Relaxed structures from a DFT study of the reaction Si2H5* → SiH2* + SiH3* (decomposition of an adsorbed fragment; the group's SiH3 moves to a surface Si atom that is three or more bonds from its site, and its Si atom bonds to a surface Si atom that is bonded to its site) at neighbouring atoms of two dimers in one row (Si-Si2H5 and Si-H) on otherwise clean Si(001)-2×1

They can include metastable forms and reference structures, such as a clean host or a free molecule. Learned potentials proposed many of the starting structures, and made any amorphous part.

A slab (H38Si114), relaxed in r2SCAN+rVV10 with the first 64 atoms held:
152
Lattice="15.3748 0 0 0 15.3748 0 0 0 27.5" pbc="T T F"
H 1.922 0.789 6
H 5.766 0.789 6
H 9.609 0.789 6
H 13.453 0.789 6
H 1.922 3.055 6
H 5.766 3.055 6
H 9.609 3.055 6
H 13.453 3.055 6
H 1.922 4.633 6
H 5.766 4.633 6
H 9.609 4.633 6
H 13.453 4.633 6
H 1.922 6.899 6
H 5.766 6.899 6
H 9.609 6.899 6
H 13.453 6.899 6
H 1.922 8.476 6
H 5.766 8.476 6
H 9.609 8.476 6
H 13.453 8.476 6
H 1.922 10.742 6
H 5.766 10.742 6
H 9.609 10.742 6
H 13.453 10.742 6
H 1.922 12.32 6
H 5.766 12.32 6
H 9.609 12.32 6
H 13.453 12.32 6
H 1.922 14.586 6
H 5.766 14.586 6
H 9.609 14.586 6
H 13.453 14.586 6
Si 1.922 1.922 6.968
Si 5.766 1.922 6.968
Si 9.609 1.922 6.968
Si 13.453 1.922 6.968
Si 1.922 5.766 6.968
Si 5.766 5.766 6.968
Si 9.609 5.766 6.968
Si 13.453 5.766 6.968
Si 1.922 9.609 6.968
Si 5.766 9.609 6.968
Si 9.609 9.609 6.968
Si 13.453 9.609 6.968
Si 1.922 13.453 6.968
Si 5.766 13.453 6.968
Si 9.609 13.453 6.968
Si 13.453 13.453 6.968
Si 0 1.922 8.327
Si 3.844 1.922 8.327
Si 7.687 1.922 8.327
Si 11.531 1.922 8.327
Si 0 5.766 8.327
Si 3.844 5.766 8.327
Si 7.687 5.766 8.327
Si 11.531 5.766 8.327
Si 0 9.609 8.327
Si 3.844 9.609 8.327
Si 7.687 9.609 8.327
Si 11.531 9.609 8.327
Si 0 13.453 8.327
Si 3.844 13.453 8.327
Si 7.687 13.453 8.327
Si 11.531 13.453 8.327
Si 3.901 0.002 9.678
Si 7.666 0.001 9.682
Si 11.584 -0.001 9.688
Si 15.352 0.001 9.687
Si 3.863 3.843 9.685
Si 7.625 3.846 9.682
Si 11.545 3.843 9.683
Si 15.318 3.842 9.674
Si 3.904 7.686 9.678
Si 7.667 7.689 9.685
Si 11.578 7.69 9.69
Si 15.356 7.689 9.684
Si 3.868 11.532 9.684
Si 7.648 11.524 9.697
Si 11.56 11.528 9.684
Si 15.322 11.533 9.677
Si 1.949 0.001 10.939
Si 1.893 3.842 10.938
Si 9.58 3.839 10.945
Si 1.951 7.688 10.938
Si 1.899 11.534 10.939
Si 9.624 7.691 10.963
Si 9.613 11.503 10.967
Si 9.626 15.364 10.95
Si 5.785 0.008 11.131
Si 13.473 -0.001 11.146
Si 5.738 3.844 11.143
Si 13.433 3.835 11.123
Si 5.785 7.684 11.136
Si 13.474 7.696 11.136
Si 5.746 11.533 11.138
Si 13.442 11.544 11.132
Si 1.918 1.922 12.267
Si 9.599 1.916 12.276
Si 1.923 5.765 12.262
Si 9.56 5.763 12.266
Si 1.928 9.611 12.263
Si 9.602 9.589 12.326
Si 9.641 13.436 12.262
Si 1.92 13.454 12.268
Si 13.451 1.928 12.548
Si 5.763 5.763 12.55
Si 13.487 5.759 12.514
Si 5.754 9.609 12.54
Si 13.483 9.623 12.534
Si 5.755 13.464 12.533
Si 5.765 1.921 12.552
Si 13.442 13.455 12.557
Si 11.457 5.786 13.738
Si 3.734 1.816 13.802
Si 11.422 1.834 13.801
Si 0.102 2.032 13.803
Si 7.786 2.037 13.818
Si 0.115 5.655 13.803
Si 7.788 5.696 13.798
Si 3.735 5.873 13.797
Si 3.737 9.505 13.8
Si 7.77 9.625 13.787
Si 0.12 9.727 13.801
Si 11.484 9.708 13.814
Si 0.101 13.347 13.798
Si 7.793 13.411 13.754
Si 11.409 13.503 13.797
Si 3.737 13.568 13.802
Si 0.981 0 14.537
Si 8.721 0.029 14.535
Si 2.849 3.845 14.535
Si 10.484 3.835 14.543
Si 0.989 7.69 14.534
Si 2.855 11.537 14.533
Si 10.704 7.734 14.742
Si 8.319 7.668 14.971
Si 8.46 11.527 15.002
Si 10.861 11.582 15.043
Si 10.936 15.367 15.213
Si 3.206 0.005 15.262
Si 0.626 3.842 15.266
Si 8.269 3.87 15.257
Si 3.212 7.688 15.254
Si 0.633 11.539 15.262
H 7.875 11.562 16.375
H 10.391 9.682 17.201
Si 7.827 7.851 17.257
H 6.684 8.785 17.444
H 7.475 6.533 17.849
Si 9.826 8.672 18.152
H 10.776 7.534 18.26
H 9.689 9.312 19.485

A slab (H38Si114), relaxed in r2SCAN+rVV10 with the first 64 atoms held:
152
Lattice="15.3748 0 0 0 15.3748 0 0 0 27.5" pbc="T T F"
H 1.922 0.789 6
H 5.766 0.789 6
H 9.609 0.789 6
H 13.453 0.789 6
H 1.922 3.055 6
H 5.766 3.055 6
H 9.609 3.055 6
H 13.453 3.055 6
H 1.922 4.633 6
H 5.766 4.633 6
H 9.609 4.633 6
H 13.453 4.633 6
H 1.922 6.899 6
H 5.766 6.899 6
H 9.609 6.899 6
H 13.453 6.899 6
H 1.922 8.476 6
H 5.766 8.476 6
H 9.609 8.476 6
H 13.453 8.476 6
H 1.922 10.742 6
H 5.766 10.742 6
H 9.609 10.742 6
H 13.453 10.742 6
H 1.922 12.32 6
H 5.766 12.32 6
H 9.609 12.32 6
H 13.453 12.32 6
H 1.922 14.586 6
H 5.766 14.586 6
H 9.609 14.586 6
H 13.453 14.586 6
Si 1.922 1.922 6.968
Si 5.766 1.922 6.968
Si 9.609 1.922 6.968
Si 13.453 1.922 6.968
Si 1.922 5.766 6.968
Si 5.766 5.766 6.968
Si 9.609 5.766 6.968
Si 13.453 5.766 6.968
Si 1.922 9.609 6.968
Si 5.766 9.609 6.968
Si 9.609 9.609 6.968
Si 13.453 9.609 6.968
Si 1.922 13.453 6.968
Si 5.766 13.453 6.968
Si 9.609 13.453 6.968
Si 13.453 13.453 6.968
Si 0 1.922 8.327
Si 3.844 1.922 8.327
Si 7.687 1.922 8.327
Si 11.531 1.922 8.327
Si 0 5.766 8.327
Si 3.844 5.766 8.327
Si 7.687 5.766 8.327
Si 11.531 5.766 8.327
Si 0 9.609 8.327
Si 3.844 9.609 8.327
Si 7.687 9.609 8.327
Si 11.531 9.609 8.327
Si 0 13.453 8.327
Si 3.844 13.453 8.327
Si 7.687 13.453 8.327
Si 11.531 13.453 8.327
Si 3.901 0.003 9.678
Si 7.67 0.001 9.684
Si 11.585 -0.001 9.688
Si 15.353 0.001 9.687
Si 3.864 3.843 9.686
Si 7.628 3.845 9.685
Si 11.544 3.842 9.686
Si 15.315 3.842 9.677
Si 3.904 7.686 9.678
Si 7.667 7.688 9.684
Si 11.581 7.689 9.687
Si 15.356 7.687 9.685
Si 3.865 11.531 9.684
Si 7.641 11.528 9.689
Si 11.557 11.531 9.682
Si 15.318 11.532 9.68
Si 1.949 0.001 10.939
Si 1.892 3.843 10.938
Si 1.952 7.686 10.939
Si 1.896 11.531 10.941
Si 9.581 3.845 10.952
Si 9.627 7.694 10.955
Si 9.602 11.52 10.951
Si 9.63 15.37 10.955
Si 5.786 0.01 11.13
Si 13.475 -0.001 11.146
Si 5.74 3.846 11.144
Si 13.429 3.835 11.13
Si 5.785 7.681 11.135
Si 13.475 7.689 11.136
Si 5.745 11.53 11.137
Si 13.435 11.538 11.136
Si 1.919 1.923 12.267
Si 9.604 1.92 12.282
Si 1.922 5.764 12.266
Si 9.572 5.772 12.268
Si 1.927 9.607 12.266
Si 9.611 9.609 12.286
Si 9.639 13.439 12.267
Si 1.922 13.454 12.266
Si 13.473 5.758 12.528
Si 5.759 9.604 12.537
Si 13.47 9.613 12.538
Si 5.749 13.464 12.527
Si 5.765 1.922 12.553
Si 13.452 1.924 12.552
Si 5.769 5.764 12.554
Si 13.449 13.454 12.555
Si 3.735 1.817 13.802
Si 11.425 1.817 13.813
Si 0.105 2.031 13.805
Si 7.786 2.04 13.822
Si 0.11 5.651 13.804
Si 7.8 5.705 13.799
Si 11.438 5.792 13.755
Si 3.738 5.873 13.799
Si 3.741 9.498 13.802
Si 7.792 9.606 13.765
Si 11.446 9.615 13.783
Si 0.113 9.716 13.799
Si 0.106 13.347 13.8
Si 7.784 13.423 13.751
Si 11.417 13.523 13.8
Si 3.736 13.567 13.801
Si 0.988 0 14.538
Si 8.72 0.034 14.539
Si 2.849 3.846 14.535
Si 10.493 3.819 14.542
Si 0.991 7.684 14.534
Si 2.863 11.531 14.533
Si 10.747 7.69 14.928
Si 10.815 11.554 14.925
Si 8.345 7.668 14.988
Si 8.425 11.524 14.988
Si 10.934 15.361 15.241
Si 3.213 0.004 15.264
Si 0.626 3.841 15.273
Si 8.279 3.872 15.25
Si 3.215 7.684 15.262
Si 0.639 11.532 15.253
H 7.877 11.554 16.375
Si 7.569 7.869 17.19
H 6.356 8.732 17.185
H 9.936 9.92 17.599
H 7.208 6.544 17.761
Si 9.311 8.84 18.412
H 10.34 7.802 18.678
H 8.857 9.418 19.703

A slab (H38Si114), relaxed in r2SCAN+rVV10 with the first 64 atoms held:
152
Lattice="15.3748 0 0 0 15.3748 0 0 0 27.5" pbc="T T F"
H 1.922 0.789 6
H 5.766 0.789 6
H 9.609 0.789 6
H 13.453 0.789 6
H 1.922 3.055 6
H 5.766 3.055 6
H 9.609 3.055 6
H 13.453 3.055 6
H 1.922 4.633 6
H 5.766 4.633 6
H 9.609 4.633 6
H 13.453 4.633 6
H 1.922 6.899 6
H 5.766 6.899 6
H 9.609 6.899 6
H 13.453 6.899 6
H 1.922 8.476 6
H 5.766 8.476 6
H 9.609 8.476 6
H 13.453 8.476 6
H 1.922 10.742 6
H 5.766 10.742 6
H 9.609 10.742 6
H 13.453 10.742 6
H 1.922 12.32 6
H 5.766 12.32 6
H 9.609 12.32 6
H 13.453 12.32 6
H 1.922 14.586 6
H 5.766 14.586 6
H 9.609 14.586 6
H 13.453 14.586 6
Si 1.922 1.922 6.968
Si 5.766 1.922 6.968
Si 9.609 1.922 6.968
Si 13.453 1.922 6.968
Si 1.922 5.766 6.968
Si 5.766 5.766 6.968
Si 9.609 5.766 6.968
Si 13.453 5.766 6.968
Si 1.922 9.609 6.968
Si 5.766 9.609 6.968
Si 9.609 9.609 6.968
Si 13.453 9.609 6.968
Si 1.922 13.453 6.968
Si 5.766 13.453 6.968
Si 9.609 13.453 6.968
Si 13.453 13.453 6.968
Si 0 1.922 8.327
Si 3.844 1.922 8.327
Si 7.687 1.922 8.327
Si 11.531 1.922 8.327
Si 0 5.766 8.327
Si 3.844 5.766 8.327
Si 7.687 5.766 8.327
Si 11.531 5.766 8.327
Si 0 9.609 8.327
Si 3.844 9.609 8.327
Si 7.687 9.609 8.327
Si 11.531 9.609 8.327
Si 0 13.453 8.327
Si 3.844 13.453 8.327
Si 7.687 13.453 8.327
Si 11.531 13.453 8.327
Si 3.865 0 9.69
Si 7.632 0 9.69
Si 11.54 0.002 9.693
Si 15.308 0.001 9.684
Si 3.896 3.84 9.671
Si 7.664 3.844 9.676
Si 11.595 3.842 9.677
Si 15.357 3.842 9.68
Si 3.86 7.689 9.68
Si 7.634 7.69 9.682
Si 11.557 7.692 9.679
Si 15.314 7.689 9.679
Si 3.909 11.533 9.678
Si 7.681 11.523 9.699
Si 11.585 11.526 9.693
Si 15.358 11.532 9.685
Si 1.89 0 10.941
Si 1.949 3.842 10.937
Si 9.635 3.825 10.925
Si 1.893 7.689 10.939
Si 9.597 7.708 10.937
Si 1.955 11.536 10.937
Si 9.645 11.516 10.987
Si 9.579 15.366 10.968
Si 13.421 0.004 11.144
Si 5.777 3.826 11.116
Si 13.482 3.838 11.133
Si 5.739 7.698 11.129
Si 13.431 7.695 11.137
Si 5.789 11.543 11.138
Si 13.481 11.543 11.14
Si 5.744 15.369 11.15
Si 9.636 5.767 12.203
Si 1.917 1.924 12.267
Si 9.598 1.929 12.284
Si 1.92 5.764 12.261
Si 1.922 9.613 12.262
Si 9.596 9.575 12.331
Si 9.586 13.448 12.295
Si 1.924 13.454 12.271
Si 5.726 5.753 12.493
Si 13.465 5.764 12.526
Si 5.751 9.619 12.539
Si 13.463 9.62 12.544
Si 5.763 1.925 12.551
Si 13.438 1.927 12.555
Si 5.785 13.452 12.568
Si 13.442 13.461 12.555
Si 7.786 5.771 13.645
Si 0.099 1.819 13.803
Si 7.789 1.825 13.811
Si 3.734 2.03 13.798
Si 11.41 2.055 13.813
Si 11.432 5.644 13.751
Si 3.733 5.655 13.797
Si 0.107 5.871 13.798
Si 0.112 9.511 13.798
Si 3.733 9.726 13.8
Si 7.761 9.654 13.801
Si 11.467 9.765 13.844
Si 3.745 13.345 13.802
Si 11.415 13.365 13.81
Si 7.814 13.491 13.822
Si 0.102 13.564 13.8
Si 10.523 0.017 14.524
Si 0.991 3.843 14.54
Si 2.857 7.692 14.525
Si 10.729 7.704 14.547
Si 0.992 11.54 14.538
Si 2.856 15.373 14.535
Si 8.621 3.845 14.688
Si 8.373 7.663 14.91
Si 8.436 11.553 15.027
Si 0.634 7.69 15.249
Si 8.307 15.365 15.218
Si 0.632 0.002 15.256
Si 3.221 3.844 15.265
Si 10.939 3.878 15.293
Si 3.216 11.536 15.265
Si 10.865 11.564 15.263
H 7.752 4.005 16.262
H 7.801 11.53 16.38
Si 7.527 7.158 17.034
H 6.056 7.394 16.998
Si 7.804 4.881 17.56
H 9.106 4.537 18.172
H 8.11 7.925 18.167
H 6.678 4.3 18.332

A slab (H38Si114), relaxed in r2SCAN+rVV10 with the first 64 atoms held:
152
Lattice="15.3748 0 0 0 15.3748 0 0 0 27.5" pbc="T T F"
H 1.922 0.789 6
H 5.766 0.789 6
H 9.609 0.789 6
H 13.453 0.789 6
H 1.922 3.055 6
H 5.766 3.055 6
H 9.609 3.055 6
H 13.453 3.055 6
H 1.922 4.633 6
H 5.766 4.633 6
H 9.609 4.633 6
H 13.453 4.633 6
H 1.922 6.899 6
H 5.766 6.899 6
H 9.609 6.899 6
H 13.453 6.899 6
H 1.922 8.476 6
H 5.766 8.476 6
H 9.609 8.476 6
H 13.453 8.476 6
H 1.922 10.742 6
H 5.766 10.742 6
H 9.609 10.742 6
H 13.453 10.742 6
H 1.922 12.32 6
H 5.766 12.32 6
H 9.609 12.32 6
H 13.453 12.32 6
H 1.922 14.586 6
H 5.766 14.586 6
H 9.609 14.586 6
H 13.453 14.586 6
Si 1.922 1.922 6.968
Si 5.766 1.922 6.968
Si 9.609 1.922 6.968
Si 13.453 1.922 6.968
Si 1.922 5.766 6.968
Si 5.766 5.766 6.968
Si 9.609 5.766 6.968
Si 13.453 5.766 6.968
Si 1.922 9.609 6.968
Si 5.766 9.609 6.968
Si 9.609 9.609 6.968
Si 13.453 9.609 6.968
Si 1.922 13.453 6.968
Si 5.766 13.453 6.968
Si 9.609 13.453 6.968
Si 13.453 13.453 6.968
Si 0 1.922 8.327
Si 3.844 1.922 8.327
Si 7.687 1.922 8.327
Si 11.531 1.922 8.327
Si 0 5.766 8.327
Si 3.844 5.766 8.327
Si 7.687 5.766 8.327
Si 11.531 5.766 8.327
Si 0 9.609 8.327
Si 3.844 9.609 8.327
Si 7.687 9.609 8.327
Si 11.531 9.609 8.327
Si 0 13.453 8.327
Si 3.844 13.453 8.327
Si 7.687 13.453 8.327
Si 11.531 13.453 8.327
Si 3.898 0.003 9.674
Si 7.665 -0.001 9.682
Si 11.587 -0.002 9.685
Si 15.356 0.001 9.682
Si 3.863 3.844 9.689
Si 7.626 3.845 9.685
Si 11.542 3.842 9.688
Si 15.312 3.842 9.68
Si 3.908 7.685 9.678
Si 7.679 7.693 9.697
Si 11.587 7.69 9.691
Si 15.362 7.686 9.684
Si 3.863 11.531 9.682
Si 7.633 11.529 9.684
Si 11.556 11.53 9.68
Si 15.316 11.531 9.678
Si 1.948 0.002 10.938
Si 9.629 0.002 10.948
Si 1.89 3.844 10.94
Si 1.957 7.684 10.939
Si 1.895 11.529 10.938
Si 9.595 11.514 10.94
Si 9.576 3.857 10.953
Si 9.645 7.698 10.979
Si 5.78 0.015 11.124
Si 13.479 0.005 11.136
Si 13.426 3.84 11.135
Si 5.741 3.853 11.148
Si 5.787 7.677 11.137
Si 13.484 7.678 11.135
Si 5.741 11.524 11.135
Si 13.433 11.528 11.134
Si 1.917 1.922 12.267
Si 9.602 1.923 12.276
Si 1.924 5.765 12.271
Si 9.581 5.768 12.292
Si 1.928 9.607 12.265
Si 9.608 9.637 12.313
Si 9.618 13.435 12.25
Si 1.917 13.453 12.261
Si 5.761 1.925 12.549
Si 13.449 1.922 12.549
Si 13.454 5.756 12.543
Si 5.754 9.598 12.538
Si 13.475 9.603 12.534
Si 5.728 13.466 12.512
Si 13.465 13.454 12.534
Si 5.782 5.769 12.568
Si 7.756 13.436 13.732
Si 3.733 1.818 13.801
Si 11.419 1.822 13.802
Si 0.101 2.028 13.804
Si 7.779 2.052 13.817
Si 0.103 5.654 13.801
Si 7.811 5.728 13.823
Si 11.429 5.841 13.79
Si 3.743 5.874 13.804
Si 3.738 9.495 13.804
Si 11.478 9.476 13.819
Si 7.777 9.57 13.775
Si 0.116 9.711 13.797
Si 0.107 13.345 13.8
Si 11.437 13.548 13.774
Si 3.725 13.565 13.799
Si 0.989 0.001 14.536
Si 8.697 0.041 14.53
Si 2.852 3.848 14.538
Si 10.517 3.844 14.534
Si 0.99 7.68 14.537
Si 2.853 11.528 14.529
Si 10.732 11.5 14.613
Si 8.376 11.522 14.945
Si 8.434 7.673 15.011
Si 8.299 3.874 15.245
Si 10.866 7.659 15.194
Si 10.916 15.363 15.237
Si 3.213 0.004 15.262
Si 0.627 3.842 15.26
Si 3.213 7.684 15.264
Si 0.629 11.528 15.256
H 7.981 11.584 16.381
H 10.2 10.014 17.114
Si 7.716 8.016 17.21
H 6.403 8.721 17.236
H 7.582 6.743 17.969
Si 9.411 9.325 18.183
H 10.336 8.473 18.969
H 8.858 10.382 19.072

A slab (H38Si114), relaxed in r2SCAN+rVV10 with the first 64 atoms held:
152
Lattice="15.3748 0 0 0 15.3748 0 0 0 27.5" pbc="T T F"
H 1.922 0.789 6
H 5.766 0.789 6
H 9.609 0.789 6
H 13.453 0.789 6
H 1.922 3.055 6
H 5.766 3.055 6
H 9.609 3.055 6
H 13.453 3.055 6
H 1.922 4.633 6
H 5.766 4.633 6
H 9.609 4.633 6
H 13.453 4.633 6
H 1.922 6.899 6
H 5.766 6.899 6
H 9.609 6.899 6
H 13.453 6.899 6
H 1.922 8.476 6
H 5.766 8.476 6
H 9.609 8.476 6
H 13.453 8.476 6
H 1.922 10.742 6
H 5.766 10.742 6
H 9.609 10.742 6
H 13.453 10.742 6
H 1.922 12.32 6
H 5.766 12.32 6
H 9.609 12.32 6
H 13.453 12.32 6
H 1.922 14.586 6
H 5.766 14.586 6
H 9.609 14.586 6
H 13.453 14.586 6
Si 1.922 1.922 6.968
Si 5.766 1.922 6.968
Si 9.609 1.922 6.968
Si 13.453 1.922 6.968
Si 1.922 5.766 6.968
Si 5.766 5.766 6.968
Si 9.609 5.766 6.968
Si 13.453 5.766 6.968
Si 1.922 9.609 6.968
Si 5.766 9.609 6.968
Si 9.609 9.609 6.968
Si 13.453 9.609 6.968
Si 1.922 13.453 6.968
Si 5.766 13.453 6.968
Si 9.609 13.453 6.968
Si 13.453 13.453 6.968
Si 0 1.922 8.327
Si 3.844 1.922 8.327
Si 7.687 1.922 8.327
Si 11.531 1.922 8.327
Si 0 5.766 8.327
Si 3.844 5.766 8.327
Si 7.687 5.766 8.327
Si 11.531 5.766 8.327
Si 0 9.609 8.327
Si 3.844 9.609 8.327
Si 7.687 9.609 8.327
Si 11.531 9.609 8.327
Si 0 13.453 8.327
Si 3.844 13.453 8.327
Si 7.687 13.453 8.327
Si 11.531 13.453 8.327
Si 3.902 0.003 9.676
Si 7.67 0.001 9.684
Si 11.585 -0.001 9.688
Si 15.352 0.001 9.687
Si 3.863 3.843 9.686
Si 7.628 3.845 9.684
Si 11.544 3.842 9.686
Si 15.315 3.842 9.678
Si 3.905 7.686 9.678
Si 7.669 7.688 9.685
Si 11.582 7.689 9.687
Si 15.357 7.687 9.685
Si 3.865 11.531 9.683
Si 7.641 11.528 9.688
Si 11.557 11.531 9.682
Si 15.317 11.532 9.68
Si 1.95 0 10.937
Si 1.892 3.843 10.94
Si 1.953 7.686 10.94
Si 1.896 11.531 10.939
Si 9.58 3.847 10.952
Si 9.629 7.693 10.957
Si 9.602 11.519 10.951
Si 9.63 15.37 10.955
Si 5.787 0.011 11.128
Si 13.475 -0.001 11.146
Si 5.739 3.847 11.142
Si 13.429 3.835 11.133
Si 5.786 7.681 11.135
Si 13.476 7.689 11.137
Si 5.745 11.528 11.134
Si 13.435 11.538 11.138
Si 1.922 1.92 12.265
Si 9.603 1.922 12.282
Si 1.923 5.765 12.266
Si 9.573 5.77 12.271
Si 1.927 9.609 12.266
Si 9.614 9.61 12.287
Si 9.637 13.439 12.267
Si 1.922 13.454 12.263
Si 5.765 1.924 12.549
Si 13.471 5.758 12.53
Si 5.76 9.605 12.536
Si 13.47 9.614 12.539
Si 5.748 13.463 12.522
Si 13.451 1.922 12.555
Si 5.771 5.764 12.554
Si 13.449 13.456 12.557
Si 7.779 13.422 13.749
Si 3.738 1.815 13.8
Si 11.423 1.819 13.815
Si 0.109 2.026 13.803
Si 7.782 2.046 13.82
Si 0.11 5.654 13.804
Si 7.801 5.705 13.801
Si 11.437 5.795 13.759
Si 3.74 5.872 13.799
Si 3.743 9.5 13.8
Si 7.793 9.605 13.764
Si 11.447 9.611 13.786
Si 0.115 9.719 13.8
Si 0.109 13.347 13.8
Si 11.416 13.525 13.802
Si 3.737 13.567 13.797
Si 1.004 -0.001 14.533
Si 8.704 0.036 14.534
Si 2.856 3.844 14.536
Si 10.491 3.822 14.541
Si 0.991 7.686 14.535
Si 2.863 11.532 14.531
Si 10.751 7.691 14.941
Si 10.814 11.555 14.919
Si 8.347 7.669 14.989
Si 8.424 11.524 14.987
Si 10.915 15.363 15.236
Si 3.228 0.002 15.268
Si 0.632 3.84 15.26
Si 8.276 3.873 15.256
Si 3.215 7.685 15.257
Si 0.64 11.534 15.257
H 7.882 11.556 16.376
Si 7.574 7.895 17.19
H 6.366 8.766 17.176
H 9.98 9.912 17.547
H 7.204 6.582 17.781
Si 9.324 8.876 18.393
H 10.331 7.832 18.711
H 8.869 9.515 19.655

A slab (H38Si114), relaxed in r2SCAN+rVV10 with the first 64 atoms held:
152
Lattice="15.3748 0 0 0 15.3748 0 0 0 27.5" pbc="T T F"
H 1.922 0.789 6
H 5.766 0.789 6
H 9.609 0.789 6
H 13.453 0.789 6
H 1.922 3.055 6
H 5.766 3.055 6
H 9.609 3.055 6
H 13.453 3.055 6
H 1.922 4.633 6
H 5.766 4.633 6
H 9.609 4.633 6
H 13.453 4.633 6
H 1.922 6.899 6
H 5.766 6.899 6
H 9.609 6.899 6
H 13.453 6.899 6
H 1.922 8.476 6
H 5.766 8.476 6
H 9.609 8.476 6
H 13.453 8.476 6
H 1.922 10.742 6
H 5.766 10.742 6
H 9.609 10.742 6
H 13.453 10.742 6
H 1.922 12.32 6
H 5.766 12.32 6
H 9.609 12.32 6
H 13.453 12.32 6
H 1.922 14.586 6
H 5.766 14.586 6
H 9.609 14.586 6
H 13.453 14.586 6
Si 1.922 1.922 6.968
Si 5.766 1.922 6.968
Si 9.609 1.922 6.968
Si 13.453 1.922 6.968
Si 1.922 5.766 6.968
Si 5.766 5.766 6.968
Si 9.609 5.766 6.968
Si 13.453 5.766 6.968
Si 1.922 9.609 6.968
Si 5.766 9.609 6.968
Si 9.609 9.609 6.968
Si 13.453 9.609 6.968
Si 1.922 13.453 6.968
Si 5.766 13.453 6.968
Si 9.609 13.453 6.968
Si 13.453 13.453 6.968
Si 0 1.922 8.327
Si 3.844 1.922 8.327
Si 7.687 1.922 8.327
Si 11.531 1.922 8.327
Si 0 5.766 8.327
Si 3.844 5.766 8.327
Si 7.687 5.766 8.327
Si 11.531 5.766 8.327
Si 0 9.609 8.327
Si 3.844 9.609 8.327
Si 7.687 9.609 8.327
Si 11.531 9.609 8.327
Si 0 13.453 8.327
Si 3.844 13.453 8.327
Si 7.687 13.453 8.327
Si 11.531 13.453 8.327
Si 3.9 0.002 9.677
Si 7.666 0.001 9.682
Si 11.584 -0.001 9.688
Si 15.352 0.001 9.687
Si 3.863 3.843 9.684
Si 7.625 3.846 9.682
Si 11.545 3.843 9.684
Si 15.318 3.842 9.675
Si 3.904 7.686 9.678
Si 7.668 7.689 9.685
Si 11.579 7.69 9.69
Si 15.356 7.688 9.684
Si 3.867 11.532 9.683
Si 7.648 11.524 9.696
Si 11.56 11.528 9.684
Si 15.321 11.533 9.677
Si 1.949 0 10.939
Si 1.893 3.842 10.939
Si 9.58 3.842 10.946
Si 1.952 7.687 10.939
Si 1.899 11.534 10.938
Si 9.626 7.693 10.964
Si 9.612 11.504 10.966
Si 9.625 15.365 10.951
Si 5.785 0.008 11.13
Si 13.473 -0.001 11.146
Si 5.738 3.844 11.141
Si 13.433 3.835 11.124
Si 5.785 7.684 11.135
Si 13.475 7.695 11.137
Si 5.746 11.532 11.137
Si 13.442 11.543 11.132
Si 1.919 1.922 12.267
Si 9.598 1.917 12.275
Si 1.924 5.764 12.264
Si 9.562 5.765 12.268
Si 1.928 9.61 12.263
Si 9.603 9.592 12.325
Si 9.639 13.435 12.262
Si 1.921 13.454 12.267
Si 5.763 1.921 12.55
Si 13.451 1.928 12.549
Si 5.764 5.764 12.549
Si 13.486 5.758 12.517
Si 5.754 9.609 12.539
Si 13.484 9.622 12.534
Si 5.753 13.463 12.53
Si 13.444 13.455 12.557
Si 11.456 5.786 13.743
Si 3.734 1.816 13.802
Si 11.42 1.835 13.801
Si 0.104 2.031 13.804
Si 7.783 2.038 13.815
Si 0.115 5.654 13.803
Si 7.787 5.699 13.797
Si 3.738 5.871 13.799
Si 3.738 9.504 13.8
Si 7.77 9.622 13.785
Si 0.121 9.726 13.801
Si 11.484 9.696 13.812
Si 0.103 13.347 13.798
Si 7.79 13.41 13.752
Si 11.41 13.504 13.795
Si 3.737 13.567 13.801
Si 0.986 0 14.536
Si 8.712 0.029 14.535
Si 2.85 3.844 14.536
Si 10.483 3.835 14.544
Si 0.99 7.69 14.534
Si 2.856 11.537 14.533
Si 10.712 7.729 14.764
Si 8.322 7.669 14.972
Si 8.455 11.526 14.999
Si 10.854 11.577 15.025
Si 10.926 15.367 15.205
Si 3.211 0.004 15.262
Si 0.627 3.842 15.267
Si 8.266 3.871 15.252
Si 3.213 7.687 15.254
Si 0.633 11.539 15.262
H 7.878 11.562 16.376
H 10.389 9.706 17.165
Si 7.823 7.872 17.254
H 6.671 8.797 17.428
H 7.487 6.559 17.865
Si 9.812 8.729 18.143
H 10.762 7.598 18.31
H 9.652 9.418 19.449
